Relaxed structures: Pm-3m Pd3Sn(100) on P-4m2 InGaSb2(001) [zincblende (100)]

5 cells of Pd3Sn(100) on 4 of InGaSb2(001), with [02-1] along [010]; the film is strained by −0.4% and −0.4% in the plane and +0.6% along its normal. The learned potential PET-MAD placed the film on the substrate, for up to three pairs of terminations. DFT then relaxed up to 6 Å on each side of the interface, with the rest of the substrate held and the rest of the film rigid, and the same atoms of each slab alone.

The interface (16 Ga, 16 In, 45 Pd, 32 Sb and 15 Sn atoms), relaxed in r2SCAN+rVV10:
124
Lattice="0 8.8893 0 -8.8893 0 0 0 0 48" pbc="T T F"
Sb -2.221 0.282 6.701
Ga -6.665 2.224 6.69
Sb -2.216 4.168 6.697
Sb -6.666 4.727 6.701
Ga -2.22 6.669 6.69
Sb -6.661 8.612 6.697
In -8.887 0.003 8.483
In -4.445 0.004 8.486
In -4.442 4.448 8.483
In 0 4.449 8.486
Sb -8.884 2.225 10.218
Sb -4.45 2.226 10.218
Sb -4.439 6.67 10.218
Sb -0.005 6.671 10.218
Ga -6.667 2.222 11.686
Ga -2.222 2.222 11.686
Ga -6.667 6.667 11.686
Ga -2.222 6.667 11.686
Sb -6.667 0 13.172
Sb -2.222 0 13.172
Sb -6.667 4.445 13.172
Sb -2.222 4.445 13.172
In -4.445 0 14.88
In 0 0 14.88
In -4.445 4.445 14.88
In 0 4.445 14.88
Sb -4.445 2.222 16.587
Sb 0 2.222 16.587
Sb -4.445 6.667 16.587
Sb 0 6.667 16.587
Ga -6.667 2.222 18.074
Ga -2.222 2.222 18.074
Ga -6.667 6.667 18.074
Ga -2.222 6.667 18.074
Sb -6.667 0 19.561
Sb -2.222 0 19.561
Sb -6.667 4.445 19.561
Sb -2.222 4.445 19.561
In -4.445 0 21.268
In 0 0 21.268
In -4.445 4.445 21.268
In 0 4.445 21.268
Sb -4.445 2.222 22.976
Sb 0 2.222 22.976
Sb -4.445 6.667 22.976
Sb 0 6.667 22.976
Ga -6.667 2.222 24.462
Ga -2.222 2.222 24.462
Ga -6.667 6.667 24.462
Ga -2.222 6.667 24.462
Sb -2.214 0.013 25.93
Sb -6.618 4.448 25.94
Sb -2.171 4.436 25.996
Sb -6.64 8.884 25.95
In -4.437 0.347 27.693
In -8.809 4.667 27.736
In -8.855 8.663 27.667
In -4.402 4.369 27.753
Sb -0.224 2.177 29.152
Sb -4.668 6.817 29.173
Sb -1.434 6.835 29.396
Sb -5.887 2.453 29.485
Ga -2.997 1.722 29.707
Ga -7.509 6.123 29.786
Pd -4.045 3.458 31.202
Pd -2.273 8.731 31.222
Pd -4.919 0.708 31.272
Pd -7.63 1.64 31.335
Pd -6.724 4.295 31.337
Pd -0.531 5.157 31.307
Pd -3.198 6.061 31.299
Pd -8.551 7.895 31.267
Pd -1.407 2.557 31.453
Pd -5.874 6.984 31.46
Sn -3.202 1.637 33.309
Pd -5.807 2.504 33.301
Sn -8.503 3.426 33.327
Pd -2.349 4.327 33.341
Sn -4.958 5.189 33.316
Pd -7.668 6.08 33.343
Sn -1.397 6.952 33.297
Pd -4.017 7.902 33.335
Sn -6.765 8.76 33.309
Pd -0.537 0.702 33.352
Pd -4.976 0.736 35.321
Pd -7.636 1.645 35.299
Pd -1.414 2.53 35.305
Pd -4.08 3.405 35.33
Pd -6.737 4.299 35.307
Pd -0.533 5.187 35.328
Pd -3.195 6.089 35.326
Pd -5.851 6.965 35.29
Pd -8.518 7.857 35.334
Pd -2.296 8.751 35.351
Pd -0.524 0.745 37.325
Sn -3.189 1.633 37.29
Pd -5.858 2.523 37.325
Sn -8.523 3.41 37.29
Pd -2.302 4.301 37.325
Sn -4.967 5.188 37.29
Pd -7.636 6.079 37.325
Sn -1.411 6.966 37.29
Pd -4.08 7.857 37.325
Sn -6.745 8.744 37.29
Pd -4.963 0.747 39.325
Pd -7.63 1.634 39.323
Pd -1.407 2.525 39.325
Pd -4.075 3.412 39.323
Pd -6.741 4.303 39.325
Pd -0.519 5.19 39.323
Pd -3.185 6.08 39.325
Pd -5.853 6.968 39.323
Pd -8.519 7.858 39.325
Pd -2.297 8.746 39.323
Pd -0.518 0.746 41.298
Sn -3.185 1.633 41.263
Pd -5.852 2.524 41.298
Sn -8.519 3.411 41.263
Pd -2.296 4.301 41.298
Sn -4.963 5.189 41.263
Pd -7.63 6.079 41.298
Sn -1.407 6.967 41.263
Pd -4.074 7.857 41.298
Sn -6.741 8.745 41.263

The strained slab of Pm-3m Pd3Sn(100) alone (45 Pd and 15 Sn atoms), relaxed in r2SCAN+rVV10:
60
Lattice="0 8.8893 0 -8.8893 0 0 0 0 23.04" pbc="T T F"
Pd -4.989 0.749 6.569
Pd -7.656 1.637 6.569
Pd -1.433 2.526 6.569
Pd -4.1 3.415 6.569
Pd -6.767 4.304 6.569
Pd -0.544 5.193 6.569
Pd -3.211 6.082 6.569
Pd -5.878 6.971 6.569
Pd -8.545 7.86 6.569
Pd -2.322 8.749 6.569
Sn -3.211 1.638 8.418
Sn -8.545 3.416 8.418
Sn -4.989 5.193 8.418
Sn -1.433 6.971 8.418
Sn -6.767 8.749 8.418
Pd -0.545 0.749 8.524
Pd -5.878 2.527 8.524
Pd -2.322 4.305 8.524
Pd -7.656 6.083 8.524
Pd -4.1 7.861 8.524
Pd -4.99 0.75 10.489
Pd -7.656 1.638 10.489
Pd -1.434 2.528 10.489
Pd -4.101 3.416 10.489
Pd -6.768 4.306 10.489
Pd -0.545 5.194 10.489
Pd -3.212 6.083 10.489
Pd -5.878 6.972 10.489
Pd -8.545 7.861 10.489
Pd -2.323 8.75 10.489
Sn -3.211 1.638 12.449
Sn -8.545 3.416 12.449
Sn -4.989 5.193 12.449
Sn -1.433 6.971 12.449
Sn -6.767 8.749 12.449
Pd -0.546 0.751 12.484
Pd -5.88 2.528 12.484
Pd -2.324 4.306 12.484
Pd -7.658 6.084 12.484
Pd -4.102 7.862 12.484
Pd -4.985 0.752 14.485
Pd -7.652 1.64 14.482
Pd -1.429 2.53 14.485
Pd -4.096 3.417 14.482
Pd -6.763 4.308 14.485
Pd -0.541 5.195 14.482
Pd -3.207 6.086 14.485
Pd -5.874 6.973 14.482
Pd -8.54 7.864 14.485
Pd -2.319 8.751 14.482
Sn -3.207 1.639 16.423
Sn -8.541 3.416 16.423
Sn -4.985 5.194 16.423
Sn -1.429 6.972 16.423
Sn -6.763 8.75 16.423
Pd -0.54 0.751 16.458
Pd -5.874 2.529 16.458
Pd -2.318 4.307 16.458
Pd -7.651 6.085 16.458
Pd -4.096 7.862 16.458

The interface (16 Ga, 16 In, 45 Pd, 32 Sb and 15 Sn atoms), relaxed in r2SCAN+rVV10:
124
Lattice="0 8.8893 0 -8.8893 0 0 0 0 48" pbc="T T F"
In -0.002 0.01 6.722
In -4.447 4.455 6.722
Sb -4.446 1.781 6.872
Sb -0.004 2.684 6.873
Sb -0.002 6.226 6.872
Sb -4.448 7.129 6.873
Ga -6.671 2.226 8.417
Ga -2.228 2.229 8.418
Ga -6.673 6.673 8.418
Ga -2.226 6.671 8.417
Sb -6.689 0.006 9.945
Sb -2.2 0.004 9.944
Sb -6.644 4.449 9.944
Sb -2.244 4.451 9.945
In -4.445 0 11.643
In 0 0 11.643
In -4.445 4.445 11.643
In 0 4.445 11.643
Sb -4.445 2.222 13.35
Sb 0 2.222 13.35
Sb -4.445 6.667 13.35
Sb 0 6.667 13.35
Ga -6.667 2.222 14.837
Ga -2.222 2.222 14.837
Ga -6.667 6.667 14.837
Ga -2.222 6.667 14.837
Sb -6.667 0 16.324
Sb -2.222 0 16.324
Sb -6.667 4.445 16.324
Sb -2.222 4.445 16.324
In -4.445 0 18.031
In 0 0 18.031
In -4.445 4.445 18.031
In 0 4.445 18.031
Sb -4.445 2.222 19.739
Sb 0 2.222 19.739
Sb -4.445 6.667 19.739
Sb 0 6.667 19.739
Ga -6.667 2.222 21.225
Ga -2.222 2.222 21.225
Ga -6.667 6.667 21.225
Ga -2.222 6.667 21.225
Sb -6.667 0 22.712
Sb -2.222 0 22.712
Sb -6.667 4.445 22.712
Sb -2.222 4.445 22.712
In -4.445 0 24.419
In 0 0 24.419
In -4.445 4.445 24.419
In 0 4.445 24.419
Sb -8.869 2.218 26.102
Sb -4.451 6.669 26.082
Sb -4.446 2.234 26.208
Sb -0.037 6.679 26.159
Ga -6.683 6.866 27.616
Ga -2.18 2.296 27.676
Ga -2.267 6.548 27.695
Ga -6.705 2.275 27.753
Sb -6.875 4.626 29.075
Sb -2.404 8.869 29.078
In -0.91 4.022 29.425
In -5.336 8.528 29.359
Sb -8.182 0.502 29.524
Sb -3.75 4.903 29.456
Pd -3.676 0.539 31.331
Pd -6.316 1.415 31.263
Pd -2.822 3.146 31.266
Pd -5.495 4.015 31.302
Pd -1.922 5.865 31.291
Pd -4.549 6.709 31.27
Pd -7.217 7.579 31.268
Pd -1.026 8.495 31.34
Pd -0.117 2.274 31.359
Pd -8.151 4.957 31.352
Pd -8.11 0.473 33.299
Sn -1.92 1.388 33.288
Pd -4.585 2.29 33.316
Sn -7.24 3.175 33.288
Pd -1.048 4.054 33.306
Sn -3.675 4.929 33.275
Pd -6.328 5.864 33.312
Sn -0.134 6.716 33.279
Pd -2.826 7.597 33.332
Sn -5.479 8.516 33.264
Pd -3.696 0.504 35.296
Pd -6.356 1.385 35.291
Pd -0.128 2.279 35.28
Pd -2.801 3.165 35.307
Pd -5.47 4.057 35.298
Pd -8.132 4.94 35.275
Pd -1.906 5.838 35.297
Pd -4.577 6.719 35.314
Pd -7.247 7.604 35.3
Pd -1.025 8.511 35.277
Pd -8.134 0.499 37.297
Sn -1.91 1.386 37.262
Pd -4.579 2.277 37.297
Sn -7.244 3.164 37.262
Pd -1.023 4.055 37.297
Sn -3.688 4.942 37.262
Pd -6.357 5.833 37.297
Sn -0.132 6.72 37.262
Pd -2.801 7.611 37.297
Sn -5.466 8.498 37.262
Pd -3.684 0.501 39.297
Pd -6.351 1.388 39.295
Pd -0.128 2.279 39.297
Pd -2.795 3.166 39.295
Pd -5.462 4.057 39.297
Pd -8.129 4.944 39.295
Pd -1.906 5.834 39.297
Pd -4.573 6.722 39.295
Pd -7.239 7.612 39.297
Pd -1.018 8.5 39.295
Sn -1.906 1.387 41.235
Sn -7.24 3.165 41.235
Sn -3.684 4.943 41.235
Sn -0.128 6.721 41.235
Sn -5.462 8.499 41.235
Pd -8.128 0.5 41.271
Pd -4.572 2.278 41.271
Pd -1.017 4.055 41.271
Pd -6.35 5.833 41.271
Pd -2.795 7.611 41.271

The interface (16 Ga, 16 In, 45 Pd, 32 Sb and 15 Sn atoms), relaxed in r2SCAN+rVV10:
124
Lattice="0 8.8893 0 -8.8893 0 0 0 0 50.4" pbc="T T F"
Sb -2.221 0.282 7.611
Ga -6.665 2.224 7.599
Sb -2.216 4.168 7.607
Sb -6.666 4.727 7.611
Ga -2.22 6.669 7.599
Sb -6.661 8.612 7.607
In -8.887 0.003 9.393
In -4.445 0.004 9.396
In -4.442 4.448 9.393
In 0 4.449 9.396
Sb -8.884 2.225 11.127
Sb -4.45 2.226 11.128
Sb -4.439 6.67 11.127
Sb -0.005 6.671 11.128
Ga -6.667 2.222 12.595
Ga -2.222 2.222 12.595
Ga -6.667 6.667 12.595
Ga -2.222 6.667 12.595
Sb -6.667 0 14.082
Sb -2.222 0 14.082
Sb -6.667 4.445 14.082
Sb -2.222 4.445 14.082
In -4.445 0 15.789
In 0 0 15.789
In -4.445 4.445 15.789
In 0 4.445 15.789
Sb -4.445 2.222 17.497
Sb 0 2.222 17.497
Sb -4.445 6.667 17.497
Sb 0 6.667 17.497
Ga -6.667 2.222 18.984
Ga -2.222 2.222 18.984
Ga -6.667 6.667 18.984
Ga -2.222 6.667 18.984
Sb -6.667 0 20.47
Sb -2.222 0 20.47
Sb -6.667 4.445 20.47
Sb -2.222 4.445 20.47
In -4.445 0 22.178
In 0 0 22.178
In -4.445 4.445 22.178
In 0 4.445 22.178
Sb -4.445 2.222 23.885
Sb 0 2.222 23.885
Sb -4.445 6.667 23.885
Sb 0 6.667 23.885
Ga -6.667 2.222 25.372
Ga -2.222 2.222 25.372
Ga -6.667 6.667 25.372
Ga -2.222 6.667 25.372
Sb -2.236 0.011 26.84
Sb -6.652 8.871 26.824
Sb -2.193 4.423 26.911
Sb -6.641 4.456 26.856
In -8.867 8.683 28.504
In -4.468 0.185 28.56
In -8.812 4.182 28.626
In -4.454 4.574 28.639
Sb -3.669 6.922 30.202
Sb -0.257 1.881 30.324
Sb -5.13 2.333 30.285
Sb -8.817 6.444 30.318
Ga -2.573 3.144 30.826
Ga -6.186 6.87 30.968
Pd -0.57 0.686 32.84
Pd -7.614 5.936 32.81
Pd -4.074 7.682 32.788
Pd -5.862 2.467 32.874
Sn -8.542 3.326 33.026
Pd -2.296 4.24 32.986
Sn -1.427 6.884 33.02
Sn -3.228 1.49 33.103
Sn -4.925 5.024 33.09
Sn -6.777 8.761 33.054
Pd -4.977 0.628 34.928
Pd -7.645 1.582 34.94
Pd -6.759 4.226 34.936
Pd -0.514 5.135 34.942
Pd -5.878 6.878 34.882
Pd -8.53 7.787 34.878
Pd -2.31 8.636 34.923
Pd -1.406 2.445 34.972
Pd -4.073 3.296 34.999
Pd -3.21 5.993 34.983
Pd -0.517 0.641 36.909
Pd -5.871 2.424 36.92
Pd -2.299 4.22 36.932
Pd -7.636 6.02 36.902
Pd -4.106 7.777 36.914
Sn -3.183 1.534 37.01
Sn -8.532 3.337 37.007
Sn -4.986 5.107 36.994
Sn -1.418 6.884 37
Sn -6.757 8.655 36.988
Pd -4.975 0.661 38.949
Pd -7.641 1.552 38.947
Pd -1.419 2.439 38.949
Pd -4.085 3.329 38.947
Pd -6.753 4.217 38.949
Pd -0.53 5.107 38.947
Pd -3.197 5.995 38.949
Pd -5.863 6.885 38.947
Pd -8.531 7.773 38.949
Pd -2.308 8.663 38.947
Pd -0.527 0.662 40.917
Pd -5.86 2.44 40.917
Pd -2.305 4.218 40.917
Pd -7.638 5.996 40.917
Pd -4.082 7.774 40.917
Sn -3.194 1.549 40.99
Sn -8.528 3.327 40.99
Sn -4.972 5.105 40.99
Sn -1.417 6.883 40.99
Sn -6.75 8.661 40.99
Pd -4.972 0.66 42.85
Pd -7.636 1.548 42.85
Pd -1.416 2.437 42.85
Pd -4.08 3.326 42.85
Pd -6.75 4.215 42.85
Pd -0.524 5.104 42.85
Pd -3.194 5.993 42.85
Pd -5.858 6.881 42.85
Pd -8.528 7.771 42.85
Pd -2.302 8.659 42.85

The strained slab of Pm-3m Pd3Sn(100) alone (45 Pd and 15 Sn atoms), relaxed in r2SCAN+rVV10:
60
Lattice="0 8.8893 0 -8.8893 0 0 0 0 23.04" pbc="T T F"
Pd -0.532 0.629 6.551
Pd -5.865 2.408 6.551
Pd -2.309 4.185 6.551
Pd -7.643 5.962 6.551
Pd -4.087 7.74 6.551
Sn -3.198 1.518 6.672
Sn -8.532 3.296 6.672
Sn -4.976 5.074 6.672
Sn -1.42 6.852 6.672
Sn -6.754 8.63 6.671
Pd -4.976 0.629 8.552
Pd -7.643 1.518 8.552
Pd -1.421 2.407 8.553
Pd -4.087 3.296 8.553
Pd -6.754 4.185 8.554
Pd -0.531 5.074 8.553
Pd -3.198 5.963 8.553
Pd -5.865 6.852 8.552
Pd -8.532 7.741 8.552
Pd -2.309 8.63 8.553
Pd -0.531 0.629 10.508
Pd -5.865 2.406 10.508
Pd -2.309 4.185 10.508
Pd -7.643 5.963 10.508
Pd -4.088 7.741 10.508
Sn -3.199 1.518 10.646
Sn -8.532 3.296 10.647
Sn -4.977 5.074 10.647
Sn -1.421 6.852 10.647
Sn -6.755 8.63 10.646
Pd -4.977 0.629 12.56
Pd -7.643 1.519 12.558
Pd -1.421 2.407 12.56
Pd -4.088 3.297 12.558
Pd -6.755 4.184 12.56
Pd -0.532 5.075 12.558
Pd -3.199 5.962 12.56
Pd -5.865 6.853 12.558
Pd -8.533 7.74 12.56
Pd -2.31 8.631 12.558
Pd -0.529 0.63 14.528
Pd -5.863 2.408 14.528
Pd -2.307 4.186 14.528
Pd -7.641 5.963 14.528
Pd -4.085 7.741 14.528
Sn -3.197 1.517 14.601
Sn -8.53 3.295 14.601
Sn -4.974 5.073 14.601
Sn -1.419 6.851 14.601
Sn -6.752 8.628 14.601
Pd -4.974 0.627 16.461
Pd -7.638 1.515 16.461
Pd -1.419 2.405 16.461
Pd -4.082 3.293 16.461
Pd -6.752 4.183 16.461
Pd -0.527 5.071 16.461
Pd -3.196 5.961 16.461
Pd -5.86 6.849 16.461
Pd -8.53 7.739 16.461
Pd -2.305 8.627 16.461
